Relaxed structures from a DFT study of the aqueous cleavage of the Ge-Ge bond of Ge(OH)3-GeH3 (a cluster model of germanium) by F⁻; 3 further explicit waters

They can include metastable forms and fragments. Learned potentials proposed many of the starting structures.

The reactants' complex (1 F, 2 Ge, 12 H and 6 O atoms, charge -1, singlet), relaxed in B3LYP-D4 in a continuum of water:
21
pbc="F F F"
O -0.731 -0.091 2.069
Ge 0.869 -0.203 1.243
O 0.804 -1.572 0.08
O 1.121 1.326 0.315
Ge 2.674 -0.493 2.838
F -1.399 -1.803 -1.271
O -0.743 -0.211 -3.18
O -0.943 1.864 -1.452
O -2.583 0.111 0.049
H -1.462 -0.002 1.402
H -0.059 -1.644 -0.425
H 0.385 1.529 -0.313
H 2.74 0.749 3.739
H 2.39 -1.747 3.678
H 3.99 -0.658 2.062
H 0.174 -0.406 -3.425
H -0.979 -0.887 -2.476
H -1.009 2.728 -1.885
H -0.837 1.194 -2.179
H -2.208 -0.662 -0.457
H -2.194 0.881 -0.414

The products' complex (1 F, 2 Ge, 12 H and 6 O atoms, charge -1, singlet), relaxed in B3LYP-D4 in a continuum of water:
21
pbc="F F F"
O 0.59 -1.428 -1.05
Ge 1.452 -0.643 0.328
O 3.021 -1.292 0.958
O 0.824 0.905 1.046
Ge -0.827 1.744 -2.428
F 2.435 0.398 -0.926
O -2.218 -1.684 1.171
O -1.916 1.102 1.544
O 0.458 -1.699 1.497
H 0.866 -1.008 -1.879
H 3.754 -0.863 0.489
H 1.154 1.656 0.528
H -1.573 2.699 -3.38
H -1.844 0.846 -1.707
H 0.145 0.874 -3.244
H -2.604 -2.171 1.914
H -1.233 -1.743 1.307
H -2.173 0.16 1.44
H -0.949 1.086 1.368
H 0.678 -1.507 2.42
H -0.04 2.569 -1.397

An intermediate (1 F, 2 Ge, 12 H and 6 O atoms, charge -1, singlet), relaxed in B3LYP-D4 in a continuum of water:
21
pbc="F F F"
O 0.8 -1.431 1.115
Ge 1.115 0.054 0.084
O -0.011 1.462 0.411
O -0.113 -0.529 -1.242
Ge 3.144 0.268 -1.25
F 2.155 0.736 1.627
O -2.704 1.83 0.324
O -2.746 -0.797 -0.664
O -1.855 -2.046 1.696
H 1.326 -1.349 1.927
H -1.718 1.73 0.339
H 0.259 -1.263 -1.753
H 2.937 -0.265 -2.681
H 3.543 1.755 -1.322
H 4.286 -0.519 -0.578
H -2.923 0.117 -0.351
H -2.876 2.512 -0.343
H -1.79 -0.748 -0.932
H 0.365 1.977 1.142
H -0.903 -1.847 1.542
H -2.29 -1.648 0.909

An intermediate (1 F, 2 Ge, 12 H and 6 O atoms, charge -1, singlet), relaxed in B3LYP-D4 in a continuum of water:
21
pbc="F F F"
O 0.625 0.898 -1.028
Ge 1.331 1.298 0.543
O 0.606 2.761 1.193
O 1.429 -0.057 1.663
Ge 1.487 -2.149 -1.892
F 3.013 1.781 0.32
O -0.586 -1.774 1.135
O -2.053 2.364 1.442
O -1.98 0.203 -0.268
H -0.193 -2.326 0.432
H -0.382 2.665 1.303
H 0.694 -0.717 1.503
H 0.727 -3.18 -0.92
H 1.153 -2.966 -3.223
H 2.925 -2.809 -1.67
H -2.163 1.607 0.818
H 0.945 -0.009 -1.362
H -2.572 3.087 1.056
H -1.191 -1.167 0.651
H -2.651 0.026 -0.944
H -1.163 0.464 -0.751

A reactant or product on its own (2 Ge, 6 H and 3 O atoms, singlet), relaxed in B3LYP-D4 in a continuum of water:
11
pbc="F F F"
O -0.567 -2.142 0.263
Ge 0.351 -0.594 0.139
O 1.337 -0.82 1.627
O 1.568 -0.811 -1.187
Ge -0.968 1.454 -0.036
H -1.269 -2.207 -0.403
H 1.903 -0.053 1.808
H 1.298 -0.361 -2.004
H -2.002 1.441 1.099
H -1.651 1.455 -1.41
H -0.002 2.638 0.104
